Relaxed crystal structures

SrVO3 (I4/mcm), relaxed in r2SCAN+U:
{"group": "I4/mcm", "cell": {"a": 5.403, "c": 7.871}, "sites": [["Sr", "4a", 0, 0, 0.25], ["V", "4d", 0, 0.5, 0], ["O", "4b", 0, 0.5, 0.25], ["O", "8h", 0.2416, 0.7416, 0]]}
